Relaxed structures from a DFT study of Al(C2H5)3 adsorbed on Al/Ni-terminated NiAl(110) precovered with 3.2 C2H5 per nm²

They can include metastable forms and reference structures, such as a clean host or a free molecule. Learned potentials proposed many of the starting structures, and made any amorphous part.

A slab (Al32C6H15Ni32), relaxed in rev-vdW-DF2 with the first 32 atoms held:
85
Lattice="9.9787 0 0 -3.3262 9.408 0 0 0 25" pbc="T T F"
Ni 0 0 6
Al 2.495 0 6
Ni 4.989 0 6
Al 7.484 0 6
Al -0.832 2.352 6
Ni 1.663 2.352 6
Al 4.158 2.352 6
Ni 6.652 2.352 6
Ni -1.663 4.704 6
Al 0.832 4.704 6
Ni 3.326 4.704 6
Al 5.821 4.704 6
Al -2.495 7.056 6
Ni 0 7.056 6
Al 2.495 7.056 6
Ni 4.989 7.056 6
Al 0.832 1.176 8.037
Ni 3.326 1.176 8.037
Al 5.821 1.176 8.037
Ni 8.316 1.176 8.037
Ni 0 3.528 8.037
Al 2.495 3.528 8.037
Ni 4.989 3.528 8.037
Al 7.484 3.528 8.037
Al -0.832 5.88 8.037
Ni 1.663 5.88 8.037
Al 4.158 5.88 8.037
Ni 6.653 5.88 8.037
Ni -1.663 8.232 8.037
Al 0.832 8.232 8.037
Ni 3.326 8.232 8.037
Al 5.821 8.232 8.037
Al 7.477 0.009 10.014
Ni 9.957 0.011 10.02
Al -0.833 2.368 10.032
Ni 1.669 2.369 9.998
Al 4.158 2.358 10.018
Ni 6.66 2.35 10.007
Al 0.818 4.711 10.02
Al 5.808 4.69 10.031
Ni 8.306 4.7 9.998
Al 7.477 7.072 10.05
Ni 3.334 4.734 10.079
Ni 4.977 7.027 10.114
Al 2.479 7.063 10.093
Al -0.854 9.402 10.109
Ni 1.634 9.395 10.085
Ni -0.021 7.117 10.152
Ni 8.316 1.194 11.93
Ni 3.35 1.251 11.945
Ni 4.978 3.509 11.937
Ni 1.604 5.815 11.932
Ni 6.633 5.818 11.9
Ni 3.385 8.314 11.928
Ni -0.006 3.529 11.961
Al 0.84 1.22 12.071
Al 5.837 1.213 12.136
Al 2.478 3.523 12.143
Al -0.864 5.826 12.092
Ni -1.779 8.197 12.102
Al 7.477 3.517 12.163
Al 5.825 8.28 12.153
Al 4.14 5.88 12.437
Al 0.827 8.261 12.39
C -2.721 8.238 14
H 6.187 7.984 14.215
H -2.215 7.33 14.364
C 0.982 7.975 14.416
C 4.186 5.986 14.487
H 0.335 0.923 14.618
H 1.513 7.02 14.571
H 5.26 5.98 14.747
H 1.999 0.325 14.798
H 3.791 6.973 14.784
H -0.049 7.808 14.769
C 0.942 0.038 14.883
H 2.701 9.242 14.911
H 3.881 3.875 14.973
H 2.388 4.833 14.993
H 4.466 0.655 15.071
C 3.465 4.862 15.233
C 1.651 9.096 15.215
H -2.595 9.225 15.944
H 3.553 4.979 16.327
H 1.651 8.878 16.297

A slab (Al32C6H15Ni32), relaxed in rev-vdW-DF2 with the first 32 atoms held:
85
Lattice="9.9787 0 0 -3.3262 9.408 0 0 0 25" pbc="T T F"
Ni 0 0 6
Al 2.495 0 6
Ni 4.989 0 6
Al 7.484 0 6
Al -0.832 2.352 6
Ni 1.663 2.352 6
Al 4.158 2.352 6
Ni 6.652 2.352 6
Ni -1.663 4.704 6
Al 0.832 4.704 6
Ni 3.326 4.704 6
Al 5.821 4.704 6
Al -2.495 7.056 6
Ni 0 7.056 6
Al 2.495 7.056 6
Ni 4.989 7.056 6
Al 0.832 1.176 8.037
Ni 3.326 1.176 8.037
Al 5.821 1.176 8.037
Ni 8.316 1.176 8.037
Ni 0 3.528 8.037
Al 2.495 3.528 8.037
Ni 4.989 3.528 8.037
Al 7.484 3.528 8.037
Al -0.832 5.88 8.037
Ni 1.663 5.88 8.037
Al 4.158 5.88 8.037
Ni 6.653 5.88 8.037
Ni -1.663 8.232 8.037
Al 0.832 8.232 8.037
Ni 3.326 8.232 8.037
Al 5.821 8.232 8.037
Ni 0.014 0.006 9.998
Al -0.821 2.363 10.005
Ni 8.288 4.754 10.03
Al 2.495 7.044 10.023
Ni 4.977 7.042 10.034
Ni 0 7.066 10.01
Al -0.839 9.4 10.014
Al 4.162 9.403 10.032
Ni 5.001 0.001 10.067
Al 4.163 2.335 10.068
Ni 6.645 2.326 10.055
Ni 1.685 2.39 10.088
Al 0.837 4.718 10.06
Al 5.81 4.7 10.093
Al 7.466 7.05 10.093
Ni 3.33 4.648 10.171
Ni 3.255 1.095 11.916
Ni 8.353 1.185 11.912
Ni -0.031 3.522 11.924
Ni 3.333 8.213 11.94
Ni 5 3.434 12.008
Al 7.537 3.531 12.032
Ni 1.694 5.93 11.955
Ni -1.638 8.268 11.967
Al 0.813 1.169 12.136
Al -0.813 5.904 12.135
Ni 6.617 5.869 12.147
Al 5.83 8.273 12.076
Al 5.874 1.126 12.239
Al 4.194 5.903 12.175
Al 0.837 8.214 12.165
Al 2.439 3.553 12.466
H 4.926 3.218 13.929
C 5.378 2.188 13.971
C 5.739 5.916 14.052
H 4.658 5.713 14.267
H 4.548 1.592 14.384
H 6.226 5.002 14.422
C 2.328 3.481 14.517
H 7.376 2.871 14.624
H 5.595 8.036 14.635
H 2.474 2.424 14.799
H 0.149 3.497 14.757
H 7.21 7.329 14.841
H 3.198 4.028 14.922
H 0.901 5.09 14.926
C 6.135 7.113 14.92
C 6.547 2.226 14.967
H 6.984 1.226 15.116
C 1.04 4.019 15.145
H 6.218 2.607 15.95
H 5.893 6.924 15.981
H 1.044 3.898 16.243

A slab (Al32C6H15Ni32), relaxed in rev-vdW-DF2 with the first 32 atoms held:
85
Lattice="9.9787 0 0 -3.3262 9.408 0 0 0 25" pbc="T T F"
Ni 0 0 6
Al 2.495 0 6
Ni 4.989 0 6
Al 7.484 0 6
Al -0.832 2.352 6
Ni 1.663 2.352 6
Al 4.158 2.352 6
Ni 6.652 2.352 6
Ni -1.663 4.704 6
Al 0.832 4.704 6
Ni 3.326 4.704 6
Al 5.821 4.704 6
Al -2.495 7.056 6
Ni 0 7.056 6
Al 2.495 7.056 6
Ni 4.989 7.056 6
Al 0.832 1.176 8.037
Ni 3.326 1.176 8.037
Al 5.821 1.176 8.037
Ni 8.316 1.176 8.037
Ni 0 3.528 8.037
Al 2.495 3.528 8.037
Ni 4.989 3.528 8.037
Al 7.484 3.528 8.037
Al -0.832 5.88 8.037
Ni 1.663 5.88 8.037
Al 4.158 5.88 8.037
Ni 6.653 5.88 8.037
Ni -1.663 8.232 8.037
Al 0.832 8.232 8.037
Ni 3.326 8.232 8.037
Al 5.821 8.232 8.037
Al 4.144 2.373 9.991
Ni 6.664 2.414 10.047
Al 0.823 4.709 9.997
Ni 3.311 4.724 9.996
Al 5.808 4.736 10.041
Ni 4.959 7.078 10.031
Al 7.459 7.067 10.026
Ni 1.619 9.375 10.037
Ni -0.014 0.045 10.133
Al 7.458 0.014 10.099
Ni 1.629 2.336 10.069
Al 9.125 2.353 10.091
Ni 8.298 4.703 10.059
Ni 0.001 7.062 10.052
Al 2.484 7.08 10.079
Al -0.866 9.406 10.068
Ni 3.338 1.246 11.886
Ni 0.053 3.608 11.917
Ni 4.944 3.55 11.914
Ni 1.62 5.816 11.92
Al 5.757 1.224 11.983
Ni 6.625 5.915 11.965
Ni -1.722 8.186 11.952
Ni 8.258 1.218 12.055
Al 2.505 3.556 12.127
Al -0.868 5.897 12.141
Al 4.145 5.868 12.124
Ni 3.256 8.236 12.093
Al 5.755 8.234 12.13
Al 0.758 8.263 12.248
Al 7.43 3.582 12.265
Al 0.853 1.195 12.41
H 8.147 1.489 14.027
C 7.774 2.55 14.045
C 1.843 8.262 14.043
H 2.972 8.299 14.022
C 1.065 0.873 14.431
H 6.756 2.46 14.463
H -2.002 9.209 14.521
H 1.568 9.239 14.479
H -0.29 3.486 14.576
H 1.743 6.138 14.581
H 3.114 1.565 14.768
H 0.067 0.98 14.889
C 8.673 3.367 14.987
C 1.436 7.117 14.983
H 1.89 2.8 15.09
H 8.266 4.38 15.134
H 0.343 7.079 15.119
C 2.1 1.72 15.173
H 8.762 2.892 15.979
H 1.896 7.236 15.979
H 2.129 1.477 16.25

A slab (Al32C6H15Ni32), relaxed in rev-vdW-DF2 with the first 32 atoms held:
85
Lattice="9.9787 0 0 -3.3262 9.408 0 0 0 25" pbc="T T F"
Ni 0 0 6
Al 2.495 0 6
Ni 4.989 0 6
Al 7.484 0 6
Al -0.832 2.352 6
Ni 1.663 2.352 6
Al 4.158 2.352 6
Ni 6.652 2.352 6
Ni -1.663 4.704 6
Al 0.832 4.704 6
Ni 3.326 4.704 6
Al 5.821 4.704 6
Al -2.495 7.056 6
Ni 0 7.056 6
Al 2.495 7.056 6
Ni 4.989 7.056 6
Al 0.832 1.176 8.037
Ni 3.326 1.176 8.037
Al 5.821 1.176 8.037
Ni 8.316 1.176 8.037
Ni 0 3.528 8.037
Al 2.495 3.528 8.037
Ni 4.989 3.528 8.037
Al 7.484 3.528 8.037
Al -0.832 5.88 8.037
Ni 1.663 5.88 8.037
Al 4.158 5.88 8.037
Ni 6.653 5.88 8.037
Ni -1.663 8.232 8.037
Al 0.832 8.232 8.037
Ni 3.326 8.232 8.037
Al 5.821 8.232 8.037
Ni 0.048 0.022 10.023
Ni 1.666 2.345 10.024
Ni -1.635 4.697 10.008
Al 0.846 4.694 10.002
Al 5.846 4.672 10.023
Al -2.478 7.047 10.016
Ni 0.007 7.045 10.005
Al -0.793 9.399 10.021
Al -0.827 2.337 10.062
Al 4.18 2.329 10.069
Ni 3.337 4.708 10.052
Ni 4.983 6.999 10.053
Al 2.512 7.051 10.066
Al 4.19 9.386 10.147
Ni 5.056 0.006 10.15
Ni 6.674 2.269 10.164
Ni 0.056 3.587 11.928
Ni 5.033 3.552 11.936
Ni 1.605 5.801 11.923
Ni 6.69 5.865 11.922
Ni -1.643 8.225 11.928
Ni 3.297 1.121 11.96
Al 5.884 8.203 12.003
Ni 8.467 1.226 12.128
Al 2.529 3.489 12.135
Al 7.518 3.563 12.097
Ni 3.336 8.129 12.075
Al 0.803 8.184 12.102
Al 0.869 1.167 12.189
Al -0.835 5.888 12.164
Al 4.205 5.815 12.254
Al 5.862 1.136 12.443
H 3.294 7.92 13.95
C 9.369 1.135 14.03
C 3.643 6.844 13.986
H 0.428 0.767 14.241
H 8.774 0.277 14.386
C 5.403 1.461 14.426
H 4.303 1.58 14.444
H 2.747 6.318 14.356
H 5.802 2.47 14.645
H -0.224 3.211 14.613
H 5.698 7.262 14.678
C 9.136 2.355 14.926
H 8.087 2.684 14.895
C 4.777 6.762 15.021
H 5.054 5.715 15.22
H 2.001 8.9 15.376
H 6.913 0.282 15.506
C 5.827 0.465 15.505
H -0.599 2.122 15.978
H 4.476 7.222 15.978
H 5.561 0.831 16.512

A slab (Al33C12H30Ni32), relaxed in rev-vdW-DF2 with the first 32 atoms held:
107
Lattice="9.9787 0 0 -3.3262 9.408 0 0 0 25" pbc="T T F"
Ni 0 0 6
Al 2.495 0 6
Ni 4.989 0 6
Al 7.484 0 6
Al -0.832 2.352 6
Ni 1.663 2.352 6
Al 4.158 2.352 6
Ni 6.652 2.352 6
Ni -1.663 4.704 6
Al 0.832 4.704 6
Ni 3.326 4.704 6
Al 5.821 4.704 6
Al -2.495 7.056 6
Ni 0 7.056 6
Al 2.495 7.056 6
Ni 4.989 7.056 6
Al 0.832 1.176 8.037
Ni 3.326 1.176 8.037
Al 5.821 1.176 8.037
Ni 8.316 1.176 8.037
Ni 0 3.528 8.037
Al 2.495 3.528 8.037
Ni 4.989 3.528 8.037
Al 7.484 3.528 8.037
Al -0.832 5.88 8.037
Ni 1.663 5.88 8.037
Al 4.158 5.88 8.037
Ni 6.653 5.88 8.037
Ni -1.663 8.232 8.037
Al 0.832 8.232 8.037
Ni 3.326 8.232 8.037
Al 5.821 8.232 8.037
Ni 0.055 0.029 10.043
Al -0.825 2.335 10.014
Al 5.838 4.664 10.046
Ni 8.31 4.68 10.042
Ni 0.054 7.042 10.023
Ni 5.05 7.049 10.006
Al -2.434 7.075 10.005
Al -0.798 9.397 10.035
Ni 1.671 2.318 10.143
Al 4.181 2.315 10.101
Ni 6.679 2.339 10.062
Ni 3.331 4.624 10.121
Al 0.861 4.677 10.055
Al 2.542 7.019 10.075
Ni 1.699 9.345 10.057
Al 4.172 9.368 10.062
Ni 8.356 1.173 11.929
Ni -0.053 3.444 11.916
Ni 6.732 5.952 11.858
Ni 3.303 1.077 12.01
Ni 5.024 3.512 12.046
Ni 1.676 5.84 12.005
Al 4.213 5.908 12.003
Ni -1.578 8.257 12.001
Al 5.849 1.104 12.086
Al -0.813 5.878 12.06
Al 0.876 8.177 12.122
Ni 3.411 8.168 12.132
Al 5.894 8.245 12.056
Al 7.52 3.498 12.241
Al 2.541 3.473 12.296
Al 0.803 1.14 12.473
H 5.212 3.852 13.877
C 6.341 3.96 13.919
H 1.697 5.591 13.888
C 4.209 7.32 13.908
C 1.871 4.475 14.01
H 4.35 6.211 14.033
H 5.24 7.657 14.15
H 0.849 4.12 14.229
H 6.484 5.03 14.159
Al -1.119 9.162 14.356
H 8.534 0.655 14.543
H 0.48 2.259 14.472
H -0.613 5.913 14.684
H 4.743 0.099 14.821
C 0.644 1.214 14.786
H 3.94 1.641 14.796
H 6.643 2.026 14.912
H 2.278 7.414 14.946
C 6.812 3.098 15.101
H 3.772 4.616 15.142
H 7.269 7.22 15.126
C 3.317 7.75 15.074
C 3.839 0.611 15.182
H 3.303 8.844 15.164
C 9.309 0.652 15.329
H 7.888 3.233 15.286
C 2.728 4.297 15.275
C -1.741 7.609 15.483
H 1.362 1.357 15.622
H 2.758 3.241 15.576
C -0.758 6.449 15.642
H 6.089 9.03 15.692
H 6.272 3.364 16.027
H 0.241 6.788 15.966
H 3.694 7.339 16.028
H 2.313 4.873 16.12
H 8.925 1.256 16.168
H -1.099 5.693 16.371
H -1.937 8.058 16.478
C 3.835 0.615 16.719
H 2.953 1.132 17.137
H 4.723 1.12 17.138
H 0.494 8.999 17.127

A slab (Al33C12H30Ni32), relaxed in rev-vdW-DF2 with the first 32 atoms held:
107
Lattice="9.9787 0 0 -3.3262 9.408 0 0 0 25" pbc="T T F"
Ni 0 0 6
Al 2.495 0 6
Ni 4.989 0 6
Al 7.484 0 6
Al -0.832 2.352 6
Ni 1.663 2.352 6
Al 4.158 2.352 6
Ni 6.652 2.352 6
Ni -1.663 4.704 6
Al 0.832 4.704 6
Ni 3.326 4.704 6
Al 5.821 4.704 6
Al -2.495 7.056 6
Ni 0 7.056 6
Al 2.495 7.056 6
Ni 4.989 7.056 6
Al 0.832 1.176 8.037
Ni 3.326 1.176 8.037
Al 5.821 1.176 8.037
Ni 8.316 1.176 8.037
Ni 0 3.528 8.037
Al 2.495 3.528 8.037
Ni 4.989 3.528 8.037
Al 7.484 3.528 8.037
Al -0.832 5.88 8.037
Ni 1.663 5.88 8.037
Al 4.158 5.88 8.037
Ni 6.653 5.88 8.037
Ni -1.663 8.232 8.037
Al 0.832 8.232 8.037
Ni 3.326 8.232 8.037
Al 5.821 8.232 8.037
Ni 0.021 0.005 10.032
Al 7.489 0.007 10.034
Ni 6.662 2.348 10.009
Al 9.147 2.34 10.022
Al 4.166 2.353 10.018
Al 0.831 4.699 10.036
Ni 8.273 4.695 10.02
Ni 0.01 7.077 10.046
Al 2.501 7.054 10.028
Ni 1.681 2.375 10.062
Ni 3.326 4.676 10.138
Al 5.809 4.724 10.063
Al -2.488 7.061 10.098
Ni 4.985 7.051 10.061
Al -0.831 9.391 10.071
Ni 1.655 9.397 10.076
Ni 3.356 1.246 11.911
Ni -0.017 3.51 11.916
Ni 4.992 3.452 11.926
Ni 1.679 5.896 11.911
Ni 3.316 8.236 11.939
Ni 8.316 1.166 11.999
Al -0.826 5.83 12.048
Al 0.817 1.201 12.095
Al 7.509 3.47 12.111
Ni 6.661 5.874 12.056
Ni -1.653 8.247 12.088
Al 5.824 8.284 12.088
Al 5.847 1.174 12.167
Al 4.145 5.911 12.21
Al 0.838 8.199 12.262
Al 2.486 3.523 12.484
C 5.301 5.521 13.918
H 6.414 5.731 13.919
C -0.376 8.318 13.994
H -1.496 8.464 13.974
H 5.255 4.45 14.178
H -0.031 9.283 14.4
C 2.23 3.79 14.501
H 7.435 3.868 14.451
H 5.218 1.04 14.61
H 2.665 8.863 14.638
Al 7.869 1.25 14.658
H 1.189 3.468 14.67
H 2.219 4.878 14.682
H -0.485 6.213 14.653
H 4.555 7.413 14.78
H 1.123 1.255 14.892
H -0.885 3.514 14.885
C -0.078 7.185 14.986
H 6.251 8.659 14.958
C 6.045 0.469 15.083
C 8.052 3.218 15.109
C 4.698 6.361 15.062
H 1.005 7.04 15.129
H 3.202 1.985 15.272
H 4.207 3.427 15.398
H 3.712 5.973 15.351
C 9.328 0.162 15.531
C 3.17 3.067 15.466
C 0.634 0.927 15.828
H 5.345 6.335 15.955
H -0.525 7.402 15.972
H 1.382 0.328 16.379
H 0.452 1.841 16.415
H 2.85 3.199 16.515
H 5.56 9.195 16.476
C 5.76 0.381 16.594
C 7.699 3.576 16.564
H 6.624 3.443 16.761
H 7.948 4.623 16.811
H 1.463 9.306 16.806
H 5.734 1.375 17.065
H 3.207 9.202 17.115
H 8.24 2.937 17.282

A slab (Al33C12H30Ni32), relaxed in rev-vdW-DF2 with the first 32 atoms held:
107
Lattice="9.9787 0 0 -3.3262 9.408 0 0 0 25" pbc="T T F"
Ni 0 0 6
Al 2.495 0 6
Ni 4.989 0 6
Al 7.484 0 6
Al -0.832 2.352 6
Ni 1.663 2.352 6
Al 4.158 2.352 6
Ni 6.652 2.352 6
Ni -1.663 4.704 6
Al 0.832 4.704 6
Ni 3.326 4.704 6
Al 5.821 4.704 6
Al -2.495 7.056 6
Ni 0 7.056 6
Al 2.495 7.056 6
Ni 4.989 7.056 6
Al 0.832 1.176 8.037
Ni 3.326 1.176 8.037
Al 5.821 1.176 8.037
Ni 8.316 1.176 8.037
Ni 0 3.528 8.037
Al 2.495 3.528 8.037
Ni 4.989 3.528 8.037
Al 7.484 3.528 8.037
Al -0.832 5.88 8.037
Ni 1.663 5.88 8.037
Al 4.158 5.88 8.037
Ni 6.653 5.88 8.037
Ni -1.663 8.232 8.037
Al 0.832 8.232 8.037
Ni 3.326 8.232 8.037
Al 5.821 8.232 8.037
Ni 0.044 0.005 10.005
Al 0.854 4.656 10.018
Ni 0.044 7.015 10.026
Al -2.461 7.07 10.02
Al -0.806 9.383 10.031
Ni 1.676 9.364 10.042
Al 4.174 9.384 10.046
Al -0.804 2.342 10.052
Ni 1.692 2.324 10.069
Al 4.195 2.337 10.084
Ni 6.692 2.359 10.055
Ni 3.363 4.69 10.138
Al 5.841 4.682 10.061
Ni 8.324 4.675 10.07
Al 2.53 7.023 10.101
Ni 5.003 7.03 10.071
Ni 8.363 1.154 11.944
Ni 6.696 5.953 11.901
Ni 3.324 1.087 11.98
Ni 0.006 3.47 11.997
Ni 1.553 5.771 11.968
Ni -1.592 8.263 12.023
Ni 3.392 8.285 12.047
Al 5.848 1.139 12.069
Al 2.569 3.448 12.137
Ni 5.041 3.527 12.056
Al -0.871 5.913 12.066
Al 0.852 8.181 12.1
Al 5.915 8.262 12.073
Al 0.842 1.125 12.221
Al 7.543 3.486 12.223
Al 4.174 5.925 12.21
C 1.518 4.292 13.756
H 5.287 3.788 13.935
C 6.414 3.886 13.935
H 1.325 5.389 13.867
H 3.385 8.015 13.881
H 0.508 3.864 13.972
C 3.673 6.917 13.988
H 6.581 4.944 14.204
H 2.739 6.488 14.369
H 4.388 1.203 14.572
H 0.576 1.961 14.62
H -0.673 5.715 14.637
Al -1.132 9.105 14.562
H 5.699 7.292 14.725
H 6.801 1.908 14.825
H 1.474 8.919 14.784
H 8.786 0.22 14.922
H 2.734 2.823 14.885
C 2.467 3.888 14.912
H 3.404 4.457 14.866
C 4.07 0.284 15.1
C 6.95 2.975 15.054
C 4.744 6.878 15.079
C 0.801 1.063 15.219
H 8.031 3.123 15.201
H 4.945 5.847 15.409
H 7.431 7.078 15.486
C -0.559 6.267 15.591
C -1.522 7.443 15.638
C 9.463 0.497 15.749
H 0.498 6.581 15.658
H 1.991 4.093 15.886
H 6.446 3.189 16.014
H 4.441 7.459 15.965
H 1.398 1.455 16.069
H 8.92 1.231 16.37
H -0.731 5.524 16.391
H 6.291 9.01 16.367
C 4.196 0.489 16.62
H -1.517 7.88 16.659
H 5.22 0.776 16.919
H 3.522 1.283 16.983
H 0.615 8.981 17.176

A slab (Al33C12H30Ni32), relaxed in rev-vdW-DF2 with the first 32 atoms held:
107
Lattice="9.9787 0 0 -3.3262 9.408 0 0 0 25" pbc="T T F"
Ni 0 0 6
Al 2.495 0 6
Ni 4.989 0 6
Al 7.484 0 6
Al -0.832 2.352 6
Ni 1.663 2.352 6
Al 4.158 2.352 6
Ni 6.652 2.352 6
Ni -1.663 4.704 6
Al 0.832 4.704 6
Ni 3.326 4.704 6
Al 5.821 4.704 6
Al -2.495 7.056 6
Ni 0 7.056 6
Al 2.495 7.056 6
Ni 4.989 7.056 6
Al 0.832 1.176 8.037
Ni 3.326 1.176 8.037
Al 5.821 1.176 8.037
Ni 8.316 1.176 8.037
Ni 0 3.528 8.037
Al 2.495 3.528 8.037
Ni 4.989 3.528 8.037
Al 7.484 3.528 8.037
Al -0.832 5.88 8.037
Ni 1.663 5.88 8.037
Al 4.158 5.88 8.037
Ni 6.653 5.88 8.037
Ni -1.663 8.232 8.037
Al 0.832 8.232 8.037
Ni 3.326 8.232 8.037
Al 5.821 8.232 8.037
Al 7.482 0.018 10.043
Ni 1.69 2.349 10.041
Al -0.828 2.35 10.02
Ni 3.313 4.721 10.041
Al 5.806 4.71 10.008
Ni 4.97 7.073 10.035
Al 7.474 7.063 10.039
Al 2.494 0 10.117
Ni 4.987 0.004 10.054
Al 4.163 2.339 10.064
Ni 6.676 2.387 10.07
Al 0.835 4.724 10.076
Ni 8.296 4.665 10.068
Al 2.465 7.036 10.096
Ni -0.033 7.071 10.08
Ni 6.642 9.397 10.051
Ni 5.015 3.59 11.932
Ni 6.616 5.829 11.91
Al 0.85 1.184 12.049
Ni 8.363 1.231 12.005
Ni -0.037 3.47 11.956
Ni 3.346 8.271 11.961
Al 5.867 1.195 12.114
Al 2.501 3.54 12.077
Al -0.841 5.844 12.061
Al 4.157 5.911 12.134
Ni -1.754 8.136 12.105
Al 0.831 8.233 12.097
Ni 3.395 1.212 12.166
Ni 1.627 5.839 12.244
Al 5.812 8.246 12.161
Al 7.45 3.532 12.492
C -2.609 8.382 13.993
C 3.671 1.18 14.194
H 6.345 8.789 14.17
H 7.694 4.841 14.288
C 1.491 5.719 14.281
H -1.985 9.248 14.265
Al 8.554 1.952 14.44
H 4.414 1.943 14.465
H 0.614 5.099 14.524
H 2.708 1.573 14.554
H 5.295 3.98 14.593
H 1.265 6.741 14.611
H 1.65 8.874 14.618
C 7.47 3.841 14.704
H -0.085 8.501 14.709
H 1.012 2.886 14.773
H 2.952 4.157 14.809
H 4.181 8.188 14.756
H 3.605 5.805 14.863
H 6.775 6.503 14.902
H -1.444 6.774 14.941
C 0.666 9.28 14.909
C -2.424 7.268 15.02
C 2.7 5.203 15.053
H 6.318 0.989 15.22
C 0.318 2.296 15.397
C 6.086 3.878 15.354
H 0.798 1.308 15.523
H 8.239 3.808 15.502
C 7.348 0.807 15.565
C 4.239 8.713 15.73
H 5.877 2.969 15.933
H 4.026 0.012 16.008
H 5.986 4.735 16.043
H -2.507 7.671 16.047
H 2.508 5.242 16.143
H 5.22 8.482 16.173
H 3.476 8.248 16.381
H 7.409 1.294 16.56
H -0.137 3.993 16.732
C 0.205 2.945 16.786
H 1.175 2.965 17.313
H -0.504 2.406 17.436

A slab (Al33C12H30Ni32), relaxed in rev-vdW-DF2 with the first 32 atoms held:
107
Lattice="9.9787 0 0 -3.3262 9.408 0 0 0 25" pbc="T T F"
Ni 0 0 6
Al 2.495 0 6
Ni 4.989 0 6
Al 7.484 0 6
Al -0.832 2.352 6
Ni 1.663 2.352 6
Al 4.158 2.352 6
Ni 6.652 2.352 6
Ni -1.663 4.704 6
Al 0.832 4.704 6
Ni 3.326 4.704 6
Al 5.821 4.704 6
Al -2.495 7.056 6
Ni 0 7.056 6
Al 2.495 7.056 6
Ni 4.989 7.056 6
Al 0.832 1.176 8.037
Ni 3.326 1.176 8.037
Al 5.821 1.176 8.037
Ni 8.316 1.176 8.037
Ni 0 3.528 8.037
Al 2.495 3.528 8.037
Ni 4.989 3.528 8.037
Al 7.484 3.528 8.037
Al -0.832 5.88 8.037
Ni 1.663 5.88 8.037
Al 4.158 5.88 8.037
Ni 6.653 5.88 8.037
Ni -1.663 8.232 8.037
Al 0.832 8.232 8.037
Ni 3.326 8.232 8.037
Al 5.821 8.232 8.037
Al 7.473 0.015 10.003
Ni 9.966 0.023 10.009
Al 4.148 2.346 10.008
Al -0.838 2.381 10.023
Ni 1.661 2.381 10
Ni 6.648 2.357 10.002
Al 0.806 4.724 10.027
Ni 8.275 4.727 10.038
Ni 3.326 4.714 10.059
Al 5.799 4.712 10.057
Ni 4.975 7.042 10.086
Al 2.467 7.06 10.081
Al 7.458 7.065 10.101
Al -0.856 9.407 10.104
Ni 1.631 9.391 10.083
Ni -0.029 7.12 10.168
Ni 3.342 1.245 11.948
Ni 8.313 1.197 11.915
Ni 4.947 3.447 11.919
Ni 3.374 8.306 11.914
Ni -0.013 3.546 11.959
Ni 1.613 5.83 11.959
Ni 6.582 5.803 12.05
Al 0.833 1.232 12.075
Al 5.838 1.194 12.132
Al 7.481 3.49 12.114
Al -0.872 5.853 12.119
Ni -1.747 8.25 12.118
Al 5.829 8.319 12.104
Al 2.461 3.532 12.161
Al 4.09 5.91 12.238
Al 0.841 8.261 12.445
C 5.172 5.817 14.024
H 6.299 5.796 14.017
C -2.588 8.417 14.021
H 6.304 8.247 14.22
H -2.13 7.5 14.425
H 4.927 6.797 14.472
C 1.065 8.039 14.479
H 0.559 1.129 14.584
H 4.908 3.696 14.557
H 1.647 7.108 14.618
H 2.192 0.467 14.787
C 1.124 0.222 14.871
H -1.117 5.384 14.872
H 0.053 7.841 14.872
H 2.763 9.358 14.891
H 7.211 3.473 14.979
C 4.689 4.7 14.958
H 4.513 0.741 15.069
H 8.855 2.842 15.138
H 3.597 4.752 15.096
C 1.724 9.198 15.229
C 8.109 3.49 15.625
H 1.867 3.249 15.672
H 0.895 0.043 15.938
C -1.325 4.907 15.857
H 5.161 4.778 15.953
H 7.892 5.551 16.333
H 1.757 9.022 16.319
H 7.821 3.002 16.571
C 1.528 3.345 16.724
Al 0.397 4.963 16.834
H 0.858 2.475 16.861
H -0.48 8.015 17.138
H 3.325 2.324 17.497
H 1.836 6.95 17.488
H 3.406 4.092 17.591
C 2.726 3.232 17.68
C 0.918 6.519 17.933
C -0.147 7.614 18.108
H -1.045 7.227 18.615
H 2.397 3.196 18.73
H 0.217 8.469 18.702
H 1.247 6.148 18.922
